Relaxed structures from a DFT study of the ligand transfer F* + Sn(acac)2 → acac* + SnF(acac), which hands acac to a top Al atom (originally bonded to 5 F) on α-AlF3(01-12) at its fivefold site

They can include metastable forms and reference structures, such as a clean host or a free molecule. Learned potentials proposed many of the starting structures, and made any amorphous part.

A slab (Al48C10F144H14O4Sn), relaxed in r2SCAN+rVV10 with the first 56 atoms held:
221
Lattice="13.872 0 0 0.5614 13.8607 0 0 0 30" pbc="T T F"
F 6.68 0.451 6
F 13.616 0.451 6.001
F 3.353 3.916 6
F 10.285 3.914 6.001
F 6.958 7.379 6.001
F 13.898 7.383 6
F 3.633 10.847 6
F 10.57 10.849 6
F 1.965 0.369 7.363
F 8.901 0.369 7.363
F 3.991 1.794 7.396
F 10.927 1.794 7.397
F 5.574 3.834 7.363
F 12.509 3.834 7.362
F 0.663 5.26 7.395
F 7.6 5.259 7.396
F 2.246 7.3 7.363
F 9.181 7.299 7.362
F 4.272 8.725 7.396
F 11.207 8.725 7.395
F 5.854 10.765 7.363
F 12.791 10.765 7.363
F 0.944 12.19 7.396
F 7.88 12.19 7.396
Al 0.153 0.141 7.579
Al 7.089 0.141 7.579
Al 3.762 3.606 7.579
Al 10.697 3.606 7.58
Al 0.434 7.072 7.579
Al 7.37 7.071 7.579
Al 4.042 10.536 7.579
Al 10.978 10.537 7.579
Al 3.605 0.18 7.966
Al 10.541 0.18 7.967
Al 0.277 3.646 7.966
Al 7.214 3.645 7.967
Al 3.886 7.111 7.966
Al 10.822 7.111 7.965
Al 0.559 10.576 7.966
Al 7.494 10.576 7.966
F 6.93 1.913 8.076
F 13.866 1.913 8.076
F 2.002 3.298 8.083
F 8.938 3.297 8.086
F 3.603 5.378 8.076
F 10.539 5.378 8.075
F 5.611 6.763 8.085
F 12.546 6.763 8.082
F 7.211 8.843 8.075
F 14.147 8.843 8.077
F 2.283 10.227 8.084
F 9.219 10.228 8.083
F 3.883 12.308 8.076
F 10.819 12.308 8.077
F 5.891 13.693 8.084
F 12.827 13.693 8.084
F 4.147 3.338 9.418
F 0.816 6.808 9.425
F 7.746 6.807 9.423
F 4.42 10.27 9.424
F 11.359 10.262 9.414
F 1.099 13.727 9.418
F 8.026 13.733 9.422
F 11.051 3.364 9.472
F 3.29 0.604 9.615
F 10.222 0.603 9.612
F 6.927 4.069 9.622
F 13.846 4.073 9.613
F 3.569 7.539 9.614
F 10.502 7.526 9.611
F 7.175 10.998 9.615
F 14.117 10.998 9.616
F 5.454 0.594 10.874
F 12.396 0.589 10.863
F 0.687 2.009 10.867
F 7.606 2.014 10.891
F 2.14 4.067 10.864
F 4.279 5.487 10.878
F 11.211 5.476 10.939
F 5.732 7.532 10.872
F 12.677 7.53 10.861
F 0.946 8.947 10.893
F 7.877 8.949 10.885
F 2.409 10.993 10.881
F 9.339 10.992 10.868
F 4.554 12.411 10.884
F 11.49 12.404 10.855
F 9.075 4.067 10.967
Al 0.273 0.279 11.129
Al 7.21 0.277 11.137
Al 3.886 3.744 11.131
Al 0.55 7.203 11.145
Al 7.484 7.206 11.136
Al 4.16 10.673 11.138
Al 11.094 10.672 11.123
Al 3.741 0.283 11.349
Al 10.68 0.272 11.34
Al 0.427 3.74 11.346
Al 10.829 3.734 11.255
Al 4.021 7.213 11.349
Al 10.959 7.208 11.332
Al 0.693 10.677 11.349
Al 7.629 10.676 11.35
Al 7.359 3.746 11.367
F 3.496 2.045 11.614
F 10.431 2.014 11.631
F 5.599 3.421 11.601
F 12.566 3.392 11.612
F 7.093 5.514 11.619
F 14.046 5.505 11.616
F 2.271 6.89 11.616
F 9.2 6.899 11.611
F 3.774 8.977 11.618
F 10.706 8.978 11.591
F 5.876 10.354 11.617
F 12.811 10.356 11.613
F 7.379 12.437 11.615
F 14.321 12.44 11.613
F 2.551 13.815 11.614
F 9.484 13.801 11.605
F 6.882 0.732 12.873
F 13.832 0.744 12.867
F 3.593 4.217 12.868
F 7.152 7.677 12.869
F 14.122 7.666 12.889
F 3.856 11.136 12.881
F 10.775 11.139 12.856
F 10.596 4.127 13.002
F 11.387 6.991 13.034
F 11.646 13.806 13.045
F 4.124 0.004 13.071
F 0.868 3.461 13.051
F 7.697 3.471 13.09
F 4.401 6.949 13.077
F 1.088 10.415 13.071
F 8.013 10.406 13.078
F 11.211 2.081 14.347
F 12.741 4.148 14.335
F 9.322 7.609 14.327
F 2.113 0.633 14.432
F 9.043 0.625 14.352
F 4.275 2.138 14.401
F 0.955 5.625 14.422
F 4.536 9.078 14.442
F 11.494 9.09 14.392
F 12.941 11.05 14.41
F 1.217 12.545 14.417
F 8.149 12.533 14.442
Al 0.364 0.424 14.511
Al 7.308 0.415 14.516
Al 3.991 3.878 14.513
F 5.728 4.1 14.46
F 7.87 5.62 14.455
Al 7.588 7.347 14.505
Al 0.646 7.353 14.549
F 2.394 7.588 14.456
Al 4.259 10.816 14.529
Al 11.197 10.824 14.496
F 6.005 11.023 14.451
Al 11.012 3.84 14.807
Al 11.082 7.333 14.819
Al 3.883 0.402 14.906
Al 10.806 0.407 14.857
Al 0.553 3.864 14.88
Al 7.513 3.853 14.929
Al 4.158 7.326 14.917
Al 0.828 10.806 14.902
Al 7.775 10.786 14.92
F 10.761 5.613 15.029
F 5.679 0.08 15.091
F 12.618 0.083 15.112
F 0.245 2.063 15.123
F 2.37 3.543 15.073
F 9.258 3.54 15.083
F 3.847 5.527 15.13
F 5.958 7.031 15.095
F 12.875 7.051 15.11
F 0.508 9.016 15.114
F 7.47 8.983 15.145
F 2.629 10.496 15.106
F 9.579 10.478 15.094
F 4.132 12.46 15.137
F 11.062 12.456 15.106
F 7.177 2.043 15.154
F 10.685 7.852 16.401
F 10.444 0.737 16.457
F 3.608 0.819 16.496
O 11.533 3.555 16.489
F 0.398 4.257 16.5
F 7.187 4.254 16.523
F 3.893 7.716 16.52
F 0.542 11.202 16.497
F 7.508 11.174 16.518
H 1.128 6.28 16.867
H 12.681 1.417 17.344
H 1.094 8.024 17.377
C 11.316 3.035 17.63
C 1.071 6.986 17.708
O 9.977 5.619 17.774
C 12.348 2.084 18.134
O 12.664 7.415 18.066
H 1.956 6.784 18.308
H 13.205 2.694 18.44
C 10.231 3.377 18.447
C 13.661 6.703 18.433
C 9.579 4.605 18.466
Sn 10.627 7.437 18.723
H 7.558 5.093 18.767
H 11.994 1.506 18.984
H 9.969 2.669 19.222
C 8.415 4.811 19.382
C 13.627 5.709 19.413
H 0.657 5.133 19.561
H 8.166 3.917 19.95
H 8.62 5.63 20.076
C 12.53 5.424 20.228
O 11.418 6.055 20.212
H 11.83 3.603 21.042
H 13.587 3.822 21.228
C 12.623 4.326 21.243
H 12.437 4.736 22.237

A slab (Al48C10F144H14O4Sn), relaxed in r2SCAN+rVV10 with the first 56 atoms held:
221
Lattice="13.872 0 0 0.5614 13.8607 0 0 0 30" pbc="T T F"
F 6.68 0.451 6
F 13.616 0.451 6.001
F 3.353 3.916 6
F 10.285 3.914 6.001
F 6.958 7.379 6.001
F 13.898 7.383 6
F 3.633 10.847 6
F 10.57 10.849 6
F 1.965 0.369 7.363
F 8.901 0.369 7.363
F 3.991 1.794 7.396
F 10.927 1.794 7.397
F 5.574 3.834 7.363
F 12.509 3.834 7.362
F 0.663 5.26 7.395
F 7.6 5.259 7.396
F 2.246 7.3 7.363
F 9.181 7.299 7.362
F 4.272 8.725 7.396
F 11.207 8.725 7.395
F 5.854 10.765 7.363
F 12.791 10.765 7.363
F 0.944 12.19 7.396
F 7.88 12.19 7.396
Al 0.153 0.141 7.579
Al 7.089 0.141 7.579
Al 3.762 3.606 7.579
Al 10.697 3.606 7.58
Al 0.434 7.072 7.579
Al 7.37 7.071 7.579
Al 4.042 10.536 7.579
Al 10.978 10.537 7.579
Al 3.605 0.18 7.966
Al 10.541 0.18 7.967
Al 0.277 3.646 7.966
Al 7.214 3.645 7.967
Al 3.886 7.111 7.966
Al 10.822 7.111 7.965
Al 0.559 10.576 7.966
Al 7.494 10.576 7.966
F 6.93 1.913 8.076
F 13.866 1.913 8.076
F 2.002 3.298 8.083
F 8.938 3.297 8.086
F 3.603 5.378 8.076
F 10.539 5.378 8.075
F 5.611 6.763 8.085
F 12.546 6.763 8.082
F 7.211 8.843 8.075
F 14.147 8.843 8.077
F 2.283 10.227 8.084
F 9.219 10.228 8.083
F 3.883 12.308 8.076
F 10.819 12.308 8.077
F 5.891 13.693 8.084
F 12.827 13.693 8.084
F 4.147 3.338 9.418
F 0.816 6.808 9.425
F 7.746 6.806 9.422
F 4.421 10.269 9.424
F 11.359 10.262 9.414
F 1.099 13.727 9.418
F 8.026 13.733 9.422
F 11.051 3.364 9.473
F 3.289 0.605 9.615
F 10.221 0.603 9.612
F 6.928 4.069 9.623
F 13.846 4.073 9.613
F 3.569 7.539 9.614
F 10.502 7.525 9.611
F 7.174 10.998 9.615
F 14.116 10.998 9.616
F 5.454 0.595 10.874
F 12.396 0.588 10.861
F 0.687 2.009 10.867
F 7.607 2.015 10.892
F 2.141 4.068 10.865
F 4.28 5.487 10.877
F 11.211 5.476 10.94
F 5.732 7.533 10.871
F 12.677 7.53 10.863
F 0.946 8.947 10.894
F 7.877 8.949 10.884
F 2.409 10.993 10.879
F 9.339 10.992 10.867
F 4.553 12.412 10.883
F 11.49 12.404 10.854
F 9.076 4.068 10.969
Al 0.273 0.279 11.129
Al 7.209 0.277 11.137
Al 3.887 3.744 11.131
Al 0.551 7.203 11.146
Al 7.485 7.206 11.136
Al 4.16 10.673 11.138
Al 11.094 10.672 11.123
Al 3.741 0.283 11.348
Al 10.68 0.272 11.339
Al 0.427 3.74 11.346
Al 10.829 3.734 11.255
Al 4.021 7.213 11.348
Al 10.959 7.208 11.333
Al 0.693 10.677 11.348
Al 7.629 10.677 11.35
Al 7.36 3.746 11.368
F 3.496 2.046 11.614
F 10.431 2.014 11.631
F 5.599 3.421 11.601
F 12.567 3.391 11.612
F 7.092 5.514 11.619
F 14.046 5.505 11.617
F 2.271 6.889 11.615
F 9.2 6.899 11.611
F 3.774 8.977 11.617
F 10.706 8.978 11.591
F 5.875 10.354 11.617
F 12.811 10.356 11.613
F 7.378 12.437 11.615
F 14.321 12.44 11.612
F 2.55 13.815 11.613
F 9.484 13.801 11.605
F 6.881 0.733 12.873
F 13.83 0.745 12.866
F 3.596 4.218 12.868
F 7.152 7.677 12.869
F 14.123 7.665 12.89
F 3.855 11.138 12.881
F 10.774 11.138 12.855
F 10.598 4.126 13.002
F 11.387 6.992 13.035
F 11.646 13.805 13.044
F 4.125 0.003 13.069
F 0.87 3.461 13.05
F 7.695 3.473 13.093
F 4.401 6.95 13.076
F 1.088 10.416 13.07
F 8.012 10.407 13.077
F 9.042 0.625 14.349
F 11.213 2.08 14.346
F 12.743 4.149 14.332
F 9.323 7.61 14.327
F 2.113 0.633 14.424
F 4.276 2.138 14.397
F 0.956 5.625 14.422
F 4.536 9.079 14.44
F 11.494 9.09 14.396
F 6.004 11.024 14.45
F 12.94 11.051 14.409
F 1.216 12.546 14.417
F 8.147 12.534 14.442
Al 0.363 0.424 14.51
Al 7.307 0.417 14.516
Al 3.991 3.879 14.514
F 5.729 4.1 14.472
F 7.871 5.621 14.457
Al 7.588 7.348 14.505
F 2.395 7.591 14.456
Al 4.258 10.817 14.528
Al 11.197 10.823 14.495
Al 0.646 7.353 14.551
Al 11.015 3.839 14.806
Al 11.082 7.332 14.821
Al 3.881 0.403 14.903
Al 10.805 0.406 14.854
Al 0.554 3.864 14.879
Al 7.516 3.853 14.935
Al 4.158 7.327 14.915
Al 0.827 10.807 14.901
Al 7.774 10.787 14.92
F 10.762 5.612 15.031
F 5.676 0.083 15.093
F 12.617 0.084 15.111
F 0.246 2.063 15.123
F 2.371 3.543 15.074
F 9.261 3.539 15.084
F 3.845 5.529 15.128
F 5.958 7.031 15.094
F 12.875 7.051 15.11
F 0.507 9.017 15.112
F 7.469 8.983 15.145
F 2.629 10.497 15.106
F 9.578 10.479 15.093
F 4.132 12.461 15.137
F 11.061 12.455 15.104
F 7.18 2.043 15.158
F 10.683 7.849 16.403
F 10.441 0.734 16.454
F 3.598 0.822 16.492
O 11.54 3.553 16.487
F 0.4 4.258 16.5
F 7.198 4.255 16.53
F 3.895 7.718 16.518
F 0.541 11.201 16.496
F 7.505 11.177 16.517
H 1.137 6.273 16.87
H 12.67 1.396 17.339
H 1.085 8.028 17.344
C 11.33 3.032 17.628
C 1.077 6.996 17.696
O 9.987 5.612 17.781
C 12.365 2.08 18.126
O 12.668 7.409 18.058
H 1.967 6.82 18.296
H 13.238 2.684 18.397
C 10.245 3.37 18.449
C 13.672 6.713 18.432
C 9.59 4.596 18.471
Sn 10.635 7.43 18.729
H 7.591 5.167 18.806
H 12.025 1.52 18.994
H 9.98 2.657 19.218
C 8.432 4.799 19.396
C 13.654 5.734 19.427
H 0.692 5.173 19.583
H 8.14 3.884 19.905
H 8.683 5.558 20.144
C 12.559 5.441 20.243
O 11.437 6.053 20.218
H 11.915 3.588 21.033
H 13.651 3.89 21.285
C 12.665 4.348 21.263
H 12.42 4.749 22.248

A slab (Al48C10F144H14O4Sn), relaxed in r2SCAN+rVV10 with the first 56 atoms held:
221
Lattice="13.872 0 0 0.5614 13.8607 0 0 0 30" pbc="T T F"
F 6.68 0.451 6
F 13.616 0.451 6.001
F 3.353 3.916 6
F 10.285 3.914 6.001
F 6.958 7.379 6.001
F 13.898 7.383 6
F 3.633 10.847 6
F 10.57 10.849 6
F 1.965 0.369 7.363
F 8.901 0.369 7.363
F 3.991 1.794 7.396
F 10.927 1.794 7.397
F 5.574 3.834 7.363
F 12.509 3.834 7.362
F 0.663 5.26 7.395
F 7.6 5.259 7.396
F 2.246 7.3 7.363
F 9.181 7.299 7.362
F 4.272 8.725 7.396
F 11.207 8.725 7.395
F 5.854 10.765 7.363
F 12.791 10.765 7.363
F 0.944 12.19 7.396
F 7.88 12.19 7.396
Al 0.153 0.141 7.579
Al 7.089 0.141 7.579
Al 3.762 3.606 7.579
Al 10.697 3.606 7.58
Al 0.434 7.072 7.579
Al 7.37 7.071 7.579
Al 4.042 10.536 7.579
Al 10.978 10.537 7.579
Al 3.605 0.18 7.966
Al 10.541 0.18 7.967
Al 0.277 3.646 7.966
Al 7.214 3.645 7.967
Al 3.886 7.111 7.966
Al 10.822 7.111 7.965
Al 0.559 10.576 7.966
Al 7.494 10.576 7.966
F 6.93 1.913 8.076
F 13.866 1.913 8.076
F 2.002 3.298 8.083
F 8.938 3.297 8.086
F 3.603 5.378 8.076
F 10.539 5.378 8.075
F 5.611 6.763 8.085
F 12.546 6.763 8.082
F 7.211 8.843 8.075
F 14.147 8.843 8.077
F 2.283 10.227 8.084
F 9.219 10.228 8.083
F 3.883 12.308 8.076
F 10.819 12.308 8.077
F 5.891 13.693 8.084
F 12.827 13.693 8.084
F 4.144 3.339 9.418
F 0.816 6.807 9.421
F 7.746 6.807 9.424
F 4.421 10.271 9.425
F 11.358 10.26 9.414
F 1.097 13.73 9.422
F 8.026 13.732 9.422
F 11.05 3.363 9.471
F 3.295 0.603 9.616
F 10.218 0.609 9.606
F 6.925 4.071 9.62
F 13.847 4.07 9.614
F 3.572 7.539 9.614
F 10.505 7.519 9.616
F 7.176 10.999 9.615
F 14.116 11.002 9.615
F 11.488 12.401 10.844
F 5.457 0.596 10.886
F 12.398 0.588 10.869
F 0.687 2.009 10.872
F 7.606 2.013 10.887
F 2.14 4.07 10.867
F 4.278 5.487 10.88
F 11.211 5.474 10.943
F 5.734 7.535 10.877
F 12.674 7.528 10.864
F 7.878 8.948 10.885
F 0.947 8.95 10.881
F 2.41 10.996 10.88
F 9.341 10.991 10.871
F 4.559 12.413 10.886
F 9.073 4.064 10.968
Al 0.277 0.279 11.138
Al 7.211 0.276 11.137
Al 3.883 3.745 11.133
Al 0.55 7.206 11.135
Al 7.487 7.206 11.14
Al 4.161 10.675 11.139
Al 11.095 10.668 11.125
Al 10.68 0.27 11.319
Al 0.426 3.741 11.35
Al 10.829 3.734 11.251
Al 4.022 7.214 11.349
Al 10.959 7.205 11.349
Al 0.695 10.678 11.349
Al 7.63 10.675 11.349
Al 3.742 0.283 11.352
Al 7.354 3.746 11.361
F 3.494 2.045 11.615
F 10.431 2.009 11.627
F 5.595 3.419 11.594
F 12.565 3.39 11.61
F 7.091 5.513 11.618
F 14.045 5.508 11.613
F 2.27 6.893 11.613
F 9.2 6.896 11.617
F 3.773 8.979 11.617
F 10.707 8.976 11.598
F 5.876 10.354 11.618
F 12.812 10.356 11.612
F 7.381 12.437 11.616
F 14.32 12.44 11.616
F 2.555 13.811 11.615
F 9.487 13.8 11.601
F 6.908 0.731 12.878
F 13.851 0.739 12.881
F 3.599 4.211 12.873
F 7.168 7.674 12.877
F 14.116 7.688 12.868
F 3.851 11.142 12.88
F 10.782 11.138 12.862
F 10.597 4.127 12.995
F 11.635 13.78 13.022
F 4.12 0.009 13.077
F 0.868 3.462 13.05
F 7.669 3.469 13.085
F 4.41 6.95 13.072
F 11.367 6.982 13.058
F 1.085 10.416 13.074
F 8.02 10.405 13.075
F 11.21 2.06 14.293
F 12.732 4.132 14.336
F 9.058 0.624 14.419
F 4.275 2.139 14.417
F 0.975 5.628 14.372
F 2.401 7.597 14.425
F 9.323 7.597 14.405
F 4.546 9.084 14.428
F 11.49 9.081 14.397
F 6.006 11.038 14.425
F 12.94 11.042 14.423
F 1.228 12.55 14.432
F 8.165 12.53 14.431
Al 0.375 0.434 14.539
Al 7.311 0.404 14.523
F 2.124 0.64 14.469
Al 3.98 3.883 14.525
F 5.721 4.1 14.5
F 7.858 5.616 14.459
Al 7.588 7.349 14.52
Al 0.657 7.351 14.512
Al 4.261 10.818 14.525
Al 11.196 10.806 14.504
Al 10.837 0.396 14.789
Al 11.007 3.809 14.791
Al 3.888 0.401 14.918
Al 7.506 3.849 14.923
Al 0.551 3.882 14.884
Al 4.157 7.333 14.913
Al 11.098 7.322 14.877
Al 0.834 10.801 14.91
Al 7.771 10.787 14.913
F 9.245 3.511 15.028
F 5.682 0.063 15.082
F 12.613 0.061 15.072
F 7.166 2.033 15.15
F 0.244 2.078 15.125
F 2.365 3.544 15.089
F 3.84 5.537 15.122
F 10.764 5.58 15.065
F 5.956 7.034 15.102
F 12.911 7.026 15.099
F 0.525 9.002 15.127
F 7.455 8.995 15.138
F 2.634 10.496 15.107
F 9.574 10.486 15.103
F 4.136 12.459 15.146
F 11.066 12.458 15.105
F 10.56 0.729 16.445
F 3.656 0.811 16.52
O 11.444 3.376 16.467
F 7.252 4.217 16.537
F 0.371 4.346 16.476
F 3.877 7.74 16.504
F 10.827 7.779 16.467
F 0.536 11.214 16.5
F 7.471 11.195 16.503
H 6.799 1.21 17.593
H 9.502 4.711 17.607
H 10.824 5.876 17.579
H 7.353 13.273 17.627
C 11.429 3.819 17.673
O 12.887 1.191 17.815
C 10.492 4.932 18.017
C 6.966 0.318 18.206
O 9.74 13.357 18.218
Sn 11.966 13.416 18.217
C 13.094 2.183 18.594
C 12.29 3.33 18.649
C 8.375 0.338 18.721
H 1.281 1.892 18.949
H 6.239 0.375 19.018
H 10.413 5.061 19.094
C 0.376 2.055 19.54
H 12.399 3.953 19.527
C 8.722 1.271 19.716
O 11.03 0.733 19.938
H 7.936 1.912 20.091
H 0.239 1.168 20.164
H 0.512 2.933 20.167
C 9.975 1.379 20.302
H 11.018 2.954 21.272
C 10.18 2.286 21.475
H 9.29 2.866 21.709
H 10.455 1.682 22.343

A slab (Al48C5F143H7O2), relaxed in r2SCAN+rVV10 with the first 56 atoms held:
205
Lattice="13.872 0 0 0.5614 13.8607 0 0 0 30" pbc="T T F"
F 6.68 0.451 6
F 13.616 0.451 6.001
F 3.353 3.916 6
F 10.285 3.914 6.001
F 6.958 7.379 6.001
F 13.898 7.383 6
F 3.633 10.847 6
F 10.57 10.849 6
F 1.965 0.369 7.363
F 8.901 0.369 7.363
F 3.991 1.794 7.396
F 10.927 1.794 7.397
F 5.574 3.834 7.363
F 12.509 3.834 7.362
F 0.663 5.26 7.395
F 7.6 5.259 7.396
F 2.246 7.3 7.363
F 9.181 7.299 7.362
F 4.272 8.725 7.396
F 11.207 8.725 7.395
F 5.854 10.765 7.363
F 12.791 10.765 7.363
F 0.944 12.19 7.396
F 7.88 12.19 7.396
Al 0.153 0.141 7.579
Al 7.089 0.141 7.579
Al 3.762 3.606 7.579
Al 10.697 3.606 7.58
Al 0.434 7.072 7.579
Al 7.37 7.071 7.579
Al 4.042 10.536 7.579
Al 10.978 10.537 7.579
Al 3.605 0.18 7.966
Al 10.541 0.18 7.967
Al 0.277 3.646 7.966
Al 7.214 3.645 7.967
Al 3.886 7.111 7.966
Al 10.822 7.111 7.965
Al 0.559 10.576 7.966
Al 7.494 10.576 7.966
F 6.93 1.913 8.076
F 13.866 1.913 8.076
F 2.002 3.298 8.083
F 8.938 3.297 8.086
F 3.603 5.378 8.076
F 10.539 5.378 8.075
F 5.611 6.763 8.085
F 12.546 6.763 8.082
F 7.211 8.843 8.075
F 14.147 8.843 8.077
F 2.283 10.227 8.084
F 9.219 10.228 8.083
F 3.883 12.308 8.076
F 10.819 12.308 8.077
F 5.891 13.693 8.084
F 12.827 13.693 8.084
F 4.146 3.338 9.417
F 0.817 6.803 9.421
F 7.746 6.809 9.425
F 4.42 10.271 9.425
F 11.357 10.265 9.417
F 1.099 13.726 9.417
F 8.025 13.735 9.424
F 11.055 3.361 9.464
F 3.291 0.605 9.615
F 10.223 0.598 9.613
F 6.922 4.07 9.62
F 13.844 4.077 9.611
F 3.57 7.54 9.614
F 10.507 7.517 9.617
F 7.177 10.998 9.615
F 14.118 11 9.615
F 5.455 0.599 10.881
F 12.397 0.585 10.866
F 0.688 2.009 10.861
F 7.604 2.016 10.89
F 2.14 4.069 10.859
F 4.278 5.487 10.878
F 11.214 5.474 10.942
F 5.734 7.535 10.875
F 12.676 7.523 10.865
F 0.947 8.945 10.884
F 7.878 8.95 10.888
F 2.409 10.993 10.881
F 9.34 10.995 10.876
F 4.554 12.414 10.884
F 11.491 12.402 10.862
F 9.073 4.064 10.956
Al 0.274 0.277 11.128
Al 7.21 0.278 11.14
Al 3.885 3.745 11.13
Al 0.55 7.202 11.134
Al 7.487 7.208 11.142
Al 4.16 10.675 11.14
Al 11.095 10.669 11.131
Al 10.829 3.732 11.235
Al 3.742 0.284 11.349
Al 10.68 0.269 11.344
Al 0.428 3.739 11.337
Al 4.023 7.215 11.347
Al 0.694 10.674 11.349
Al 7.356 3.748 11.363
Al 10.959 7.206 11.352
Al 7.629 10.678 11.352
F 3.493 2.047 11.614
F 10.433 2.013 11.624
F 5.595 3.422 11.601
F 12.568 3.389 11.604
F 7.091 5.514 11.616
F 14.051 5.502 11.619
F 2.271 6.89 11.611
F 9.2 6.896 11.618
F 3.773 8.978 11.618
F 10.706 8.976 11.595
F 5.875 10.356 11.616
F 12.814 10.352 11.611
F 7.376 12.44 11.615
F 14.323 12.438 11.616
F 2.551 13.816 11.613
F 9.484 13.803 11.609
F 6.895 0.737 12.878
F 13.835 0.756 12.862
F 3.589 4.216 12.871
F 7.161 7.674 12.878
F 14.113 7.666 12.874
F 3.853 11.143 12.881
F 10.785 11.132 12.868
F 0.888 3.464 13.044
F 10.588 4.124 12.977
F 4.126 0.007 13.072
F 7.678 3.476 13.087
F 4.41 6.948 13.071
F 11.369 6.998 13.06
F 1.088 10.397 13.07
F 8.01 10.408 13.076
F 11.636 13.804 13.052
F 11.233 2.073 14.332
F 12.747 4.147 14.266
F 2.113 0.641 14.423
F 9.052 0.623 14.413
F 4.262 2.146 14.395
F 2.391 7.584 14.4
F 9.316 7.61 14.396
F 4.537 9.083 14.434
F 11.49 9.087 14.425
F 6 11.039 14.44
F 12.946 11.038 14.412
F 1.232 12.54 14.383
F 8.143 12.539 14.425
Al 0.37 0.414 14.502
Al 7.309 0.417 14.524
Al 3.984 3.884 14.517
F 5.722 4.101 14.504
F 0.962 5.619 14.471
F 7.855 5.622 14.452
Al 0.647 7.361 14.521
Al 7.582 7.355 14.524
Al 4.259 10.823 14.529
Al 11.198 10.816 14.516
Al 11.008 3.828 14.749
Al 0.54 3.864 14.849
Al 3.88 0.407 14.906
Al 10.83 0.399 14.873
Al 7.517 3.854 14.93
Al 4.15 7.334 14.905
Al 11.083 7.33 14.89
Al 0.833 10.805 14.902
Al 7.771 10.793 14.919
F 9.262 3.518 15.037
F 10.754 5.585 15.029
F 5.673 0.092 15.1
F 12.636 0.069 15.099
F 0.246 2.067 15.119
F 2.355 3.549 15.094
F 3.832 5.532 15.12
F 5.946 7.038 15.106
F 12.904 7.033 15.11
F 0.531 9.005 15.138
F 7.444 8.999 15.141
F 2.633 10.499 15.104
F 9.569 10.489 15.093
F 4.129 12.47 15.143
F 11.074 12.453 15.124
F 7.171 2.046 15.154
O 11.547 3.585 16.425
F 10.544 0.756 16.481
F 3.579 0.853 16.488
F 7.269 4.244 16.536
O 0.296 4.265 16.543
F 3.829 7.72 16.496
F 10.8 7.751 16.481
F 0.556 11.245 16.485
F 7.494 11.205 16.508
C 11.62 3.413 17.676
C 0.192 3.829 17.755
H 2.123 3.036 18.087
H 9.578 3.815 18.1
H 10.042 2.124 18.152
C 12.862 3.459 18.338
C 10.366 3.132 18.425
H 1.976 4.752 18.444
C 1.465 3.791 18.532
H 12.874 3.216 19.39
H 10.504 3.191 19.502
H 1.31 3.548 19.58
